Relaxed structures: amorphous Co53Fe24B18Si5

A learned potential made each cell by melting and quenching, and DFT then relaxed it at 0 K.

A cell of the glass, with its volume free (B18Co52Fe24Si5), relaxed in r2SCAN:
99
Lattice="10.0091 0 0 0 10.0091 0 0 0 10.0091" pbc="T T T"
Fe 8.242 6.225 0.006
Fe 8.523 3.764 0.108
Co 4.424 8.85 0.118
Co 0.95 1.475 0.643
B 3.768 4.667 0.619
Co 2.299 6.044 0.629
Fe 6.091 4.801 0.833
Co 6.868 2.249 1.149
Co 0.603 4.065 1.208
Fe 6.41 8.117 1.194
Co 4.462 2.874 1.309
B 8.595 7.852 1.38
Si 2.373 8.279 1.381
Fe 0.08 9.442 1.412
Co 3.061 0.65 1.541
Co 4.482 6.624 1.614
Co 7.811 0.045 1.696
Fe 5.418 0.467 1.814
Co 9.119 2.047 2.052
Fe 0.146 6.529 2.061
Co 2.205 2.697 2.354
Si 8.569 4.465 2.356
Co 7.294 6.309 2.499
B 1.064 0.804 2.732
Co 3.565 4.666 2.701
Co 6.285 3.745 2.959
Co 4.06 8.706 2.953
B 5.418 5.547 3.083
Fe 2.369 6.646 3.167
B 5.601 7.333 3.185
Si 1.05 4.591 3.393
Co 8.824 8.086 3.364
Co 1.3 8.796 3.421
Fe 4.481 2.255 3.454
Co 6.56 9.036 3.48
Co 9.137 0.384 3.772
Co 6.751 1.357 3.895
Co 2.774 0.81 3.968
Co 0.661 2.306 4.028
B 4.937 0.189 4.051
Co 8.337 3.047 4.13
Co 8.979 5.73 4.364
B 0.613 6.966 4.371
Co 4.333 6.496 4.524
B 2.958 9.021 4.597
B 6.176 2.972 4.918
Co 4.365 4.065 4.877
Fe 6.558 5.104 4.879
Co 7.002 7.324 4.91
Fe 0.852 0.184 5.425
Fe 2.28 5.268 5.351
B 6.248 9.965 5.375
B 8.102 0.01 5.46
Co 0.187 4.032 5.547
Co 4.752 8.63 5.494
Fe 2.419 2.591 5.595
Co 4.77 1.464 5.668
Co 2.095 7.705 5.65
Fe 9.382 8.159 5.653
Co 9.383 1.87 5.992
Co 7.767 3.665 6.266
B 3.595 6.626 6.435
Fe 2.915 0.118 6.549
Co 7.004 1.374 6.617
Co 0.318 6.099 6.575
Fe 7.966 6.01 6.743
Co 5.585 3.598 6.818
Co 5.57 6.55 6.814
Fe 7.114 8.691 6.865
Co 3.674 4.751 7.167
Co 9.022 9.964 7.49
Fe 1.529 3.896 7.591
Fe 1.167 8.743 7.631
Co 3.421 2.123 7.7
Co 3.748 8.136 7.738
Co 5.088 9.944 7.652
B 5.414 1.892 7.83
B 8.551 1.945 7.813
Co 9.209 3.89 7.912
Co 0.891 1.519 7.981
Fe 2.097 6.399 8.018
Si 9.16 7.515 8.009
Co 6.748 5.125 8.528
Co 6.952 2.735 8.758
Si 6.193 7.806 8.768
Co 4.749 3.701 9.067
B 2.873 4.772 9.08
Fe 2.477 0.069 9.241
Fe 4.479 6.227 9.209
Co 0.363 5.392 9.28
B 0.182 9.823 9.261
Fe 6.645 0.286 9.37
B 0.431 3.071 9.401
B 2.726 7.783 9.41
Co 8.308 8.731 9.647
Co 4.582 1.331 9.669
Co 8.828 1.262 9.668
Co 2.506 2.895 9.752
Fe 0.646 7.747 9.822

A cell of the glass, with its volume free (B18Co54Fe24Si5), relaxed in r2SCAN:
101
Lattice="10.0957 0 0 0 10.0957 0 0 0 10.0957" pbc="T T T"
Co 8.313 3.648 0.123
Fe 4.886 1.002 0.204
Fe 4.186 3.302 0.295
B 9.487 7.801 0.26
Co 6.267 4.988 0.502
Co 9.936 5.805 0.633
Co 6.225 9.1 0.683
Co 0.443 3.51 0.948
Co 7.709 7.104 1.137
Co 1.156 8.777 1.139
B 3.032 1.209 1.184
Co 4.157 5.759 1.21
Co 0.956 1.037 1.255
B 5.632 7.193 1.349
Fe 8.666 9.419 1.325
Fe 3.874 8.827 1.507
Fe 6.419 2.832 1.652
Co 2.078 6.617 1.723
B 6.993 0.613 1.768
Co 2.53 3.229 1.925
Co 8.677 2.034 2.135
B 5.34 0.177 2.199
B 4.617 4.01 2.215
Fe 8.371 4.879 2.283
Fe 9.872 7.345 2.504
Co 4.399 1.877 2.615
Fe 0.998 4.827 2.849
Fe 5.974 5.707 2.867
Co 6.297 8.53 2.916
B 8.158 0.221 3.072
Fe 2.378 0.747 3.163
Co 2.035 8.598 3.223
Co 10.089 9.96 3.157
Co 0.691 2.349 3.335
Co 4.115 7.281 3.348
B 7.498 3.119 3.548
Co 3.453 5.008 3.614
Co 6.501 1.082 3.713
Co 7.867 6.92 3.685
Co 4.364 9.724 3.963
Fe 5.452 3.529 4.079
Co 9.278 3.778 4.278
Si 1.867 6.618 4.272
Co 2.785 2.799 4.358
Co 9.76 5.971 4.522
Co 8.805 1.5 4.551
Co 7.999 9.115 4.669
B 5.079 5.538 4.833
Fe 0.145 8.288 4.932
Fe 7.251 4.885 5.048
Co 5.823 7.498 5.014
B 6.073 9.585 5.033
B 7.021 2.555 5.129
B 3.037 0.747 5.198
Fe 0.877 0.508 5.305
Co 2.569 8.745 5.463
Fe 4.897 1.65 5.591
Co 1.627 4.678 5.639
Co 3.615 6.551 5.819
Co 0.364 2.755 6.061
Fe 7.208 0.795 6.194
B 2.817 2.321 6.241
Fe 3.969 4.158 6.158
Co 8.184 6.881 6.155
B 9.184 1.055 6.453
Si 9.298 4.821 6.494
Fe 4.623 9.535 6.51
Fe 0.859 6.753 6.733
Co 6.209 3.318 6.781
Co 5.844 5.909 6.779
Co 9.07 9.123 6.908
Co 6.713 8.506 7.026
Co 2.67 0.644 7.189
B 4.883 7.553 7.252
Si 1.12 9.035 7.467
Fe 8.38 2.671 7.749
Co 3.014 8.022 7.723
Co 0.513 1.126 7.784
Co 2.031 3.363 7.781
Co 2.66 5.646 7.871
Co 4.265 2.362 8.004
B 8.511 0.559 8.115
Co 7.529 4.884 8.101
Fe 6.162 0.736 8.194
B 4.062 0.418 8.477
Co 8.938 6.917 8.469
Co 4.715 4.807 8.57
Fe 0.124 4.511 8.65
Fe 6.309 6.863 9.03
Co 4.898 8.794 8.966
Co 7.74 8.847 9.08
Si 6.271 3.029 9.168
Co 1.115 7.244 9.229
Co 9.961 9.573 9.384
Co 2.286 2.033 9.572
Co 2.517 9.726 9.58
Co 9.762 1.869 9.678
Si 3.325 7.231 9.807
B 8.091 5.644 9.879
Fe 7.623 1.168 9.98
Co 2.194 4.837 10.05

A cell of the glass, with its volume free (B18Co52Fe24Si5), relaxed in r2SCAN:
99
Lattice="10.0146 0 0 0 10.0146 0 0 0 10.0146" pbc="T T T"
Fe 8.548 2.051 0.14
Co 6.284 5.563 0.15
Co 3.915 5.96 0.244
Co 6.907 0.186 0.54
Fe 0.749 1.042 0.46
Co 8.53 4.4 0.737
Fe 2.794 9.907 0.945
Co 6.502 3.129 1.152
Fe 2.789 4.017 1.191
Fe 0.575 5.237 1.306
B 8.438 8.858 1.289
Co 4.245 2.048 1.426
B 4.949 4.409 1.414
Co 0.484 8.761 1.399
B 2.188 1.868 1.647
Fe 8.452 6.713 1.579
Co 5.781 7.352 1.721
Co 2.197 6.802 1.912
Co 4.97 9.872 1.887
Fe 8.866 0.71 2.122
B 8.297 2.882 2.19
B 1.088 0.505 2.409
Co 0.403 2.687 2.406
Co 6.611 5.25 2.516
Co 4.183 5.821 2.589
Co 6.595 1.411 2.654
Co 6.92 8.907 2.877
B 3.019 2.647 3.026
Fe 3.842 8.222 2.959
Co 8.981 4.624 3.248
B 6.99 3.406 3.331
Co 4.814 3.618 3.301
Co 1.862 4.496 3.331
Co 0.354 6.668 3.266
Co 9.076 8.617 3.328
Co 2.902 0.586 3.392
B 4.589 1.619 3.442
Co 1.53 8.653 3.683
Fe 7.941 6.651 4.077
Co 8.532 2.397 4.165
Fe 0.148 0.573 4.276
Co 5.574 7.037 4.261
Co 2.801 6.56 4.428
Fe 5.204 9.858 4.44
B 0.237 3.524 4.454
B 4.493 5.208 4.463
Si 7.722 0.311 4.633
Co 1.816 2.29 4.657
Co 6.085 2.123 4.757
Co 6.544 4.646 4.917
Co 0.551 5.485 5.167
B 3.411 0.699 5.388
Co 2.888 4.257 5.436
B 1.484 7.745 5.527
Co 9.55 8.01 5.511
Fe 3.532 8.499 5.691
Co 8.726 4.265 5.89
Fe 6.767 8.559 5.904
Co 1.598 10 5.959
Si 4.881 3.439 6.104
Co 0.05 2.21 6.188
Co 4.758 5.981 6.263
Co 7.615 6.321 6.324
Fe 7.554 2.159 6.466
Co 9.043 0 6.653
Fe 5.061 1.021 6.665
Si 2.265 6.105 6.692
Fe 2.723 2.11 6.854
Co 9.984 6.019 7.373
Co 1.116 3.891 7.497
Co 6.36 4.497 7.592
Co 1.119 8.235 7.581
Si 4.918 8.958 7.596
Si 8.587 7.978 7.735
Co 3.516 4.412 7.852
B 4.426 2.423 8.048
Fe 6.202 7.154 8.024
B 8.544 1.322 8.129
Co 3.636 7.166 8.087
Co 6.982 9.811 8.103
Co 0.692 1.173 8.167
Co 8.784 3.497 8.195
Fe 2.795 9.889 8.266
B 4.937 5.653 8.53
Fe 6.545 2.076 8.595
Fe 8.071 5.818 8.755
Fe 1.846 5.634 9.13
B 9.889 5.046 9.234
Co 2.753 2.216 9.4
B 7.108 3.882 9.39
B 1.058 9.263 9.408
Fe 9.077 9.7 9.42
Fe 4.777 0.781 9.452
Co 4.841 3.63 9.572
Co 9.936 7.231 9.623
Co 0.702 3.301 9.844
Fe 2.393 7.841 9.904
Co 7.335 7.939 9.882
Co 4.821 8.436 9.927

A cell of the glass, with its volume free (B18Co54Fe24Si5), relaxed in r2SCAN:
101
Lattice="10.0954 0 0 0 10.0954 0 0 0 10.0954" pbc="T T T"
Co 10.076 5.648 0.006
Co 5.816 1.115 0.06
Co 4.046 4.532 0.204
Co 8.338 7.715 0.159
Fe 0.604 7.795 0.208
Co 8.779 3.601 0.272
B 8.057 5.71 0.374
B 5.472 3.02 0.561
B 9.992 10.008 0.553
Fe 3.721 0.005 0.679
Co 8.032 0.066 0.764
Co 2.791 7.881 1.083
B 1.515 9.592 1.153
Co 1.822 5.76 1.622
Co 6.505 6.387 1.55
Co 4.906 8.275 1.75
Co 9.7 1.584 1.924
Fe 7.196 2.289 1.853
Co 4.523 1.868 2.01
Co 2.844 3.623 2.031
Si 6.07 0.151 2.122
Fe 2.098 1.475 2.133
Fe 0.288 3.977 2.113
Co 4.191 5.974 2.136
Fe 7.9 4.561 2.15
Fe 9.29 6.518 2.211
Fe 7.441 8.338 2.315
Co 9.762 9.003 2.277
B 1.167 7.525 2.407
Co 5.392 4.05 2.491
Co 1.912 9.373 3.062
Co 8.103 0.292 3.432
Fe 4.142 9.848 3.501
Co 2.995 7.364 3.604
B 6.996 3.663 3.723
Co 5.694 7.713 3.745
Fe 8.767 2.581 3.836
Fe 1.003 5.939 3.926
Fe 1.117 2.741 4.007
Co 3.074 4.752 3.974
B 0.598 8.074 3.992
Fe 6.077 1.752 4.083
Co 6.911 5.698 4.092
B 2.34 0.782 4.238
Co 3.608 2.428 4.263
Co 9.136 4.797 4.257
Co 8.534 7.712 4.341
B 5.383 3.96 4.544
Co 10.04 9.965 4.799
Co 4.687 6.005 4.884
Co 6.427 9.543 4.945
Co 2.14 9.012 5.479
Si 8.158 1.365 5.719
B 5.086 2.652 5.718
Co 7.097 3.527 5.738
Co 4.264 8.19 5.667
Fe 4.046 0.429 5.799
B 0.367 5.364 5.781
Co 1.638 1.46 5.924
Co 0.274 7.459 5.931
Fe 2.088 3.893 5.964
Si 6.526 7.208 5.972
Fe 2.478 6.329 6.056
Co 8.411 5.898 6.243
Fe 9.681 3.417 6.27
Co 4.898 4.446 6.512
Fe 8.396 9.069 6.49
Co 6.108 1.254 6.637
B 0.571 9.414 6.813
Co 3.657 2.321 7.079
Co 9.807 1.162 7.239
Co 5.941 8.887 7.378
Co 4.352 6.71 7.485
B 6.651 4.564 7.573
Fe 0.759 5.25 7.78
Co 2.282 0.199 7.869
Co 7.884 2.81 7.927
Co 1.613 7.944 7.903
Fe 1.477 2.584 8.034
Co 3.149 4.393 8.119
Co 9.317 7.206 8.085
Si 4.663 0.533 8.316
Fe 8.478 5.051 8.449
Co 6.712 6.642 8.35
Fe 7.443 0.541 8.462
Co 5.47 2.981 8.502
B 9.794 3.455 8.517
B 5.172 5.076 8.476
B 7.71 8.494 8.457
Co 9.723 9.429 8.734
Co 3.886 8.488 8.861
Co 2.394 6.244 9.341
Co 9.379 1.623 9.549
B 2.108 9.138 9.569
Fe 3.463 2.284 9.81
B 7.129 2.546 9.796
Co 1.447 1.027 9.943
Fe 6.1 8.813 9.91
Co 6.511 4.601 9.962
Si 4.818 6.666 9.98
Co 1.442 3.774 10.071
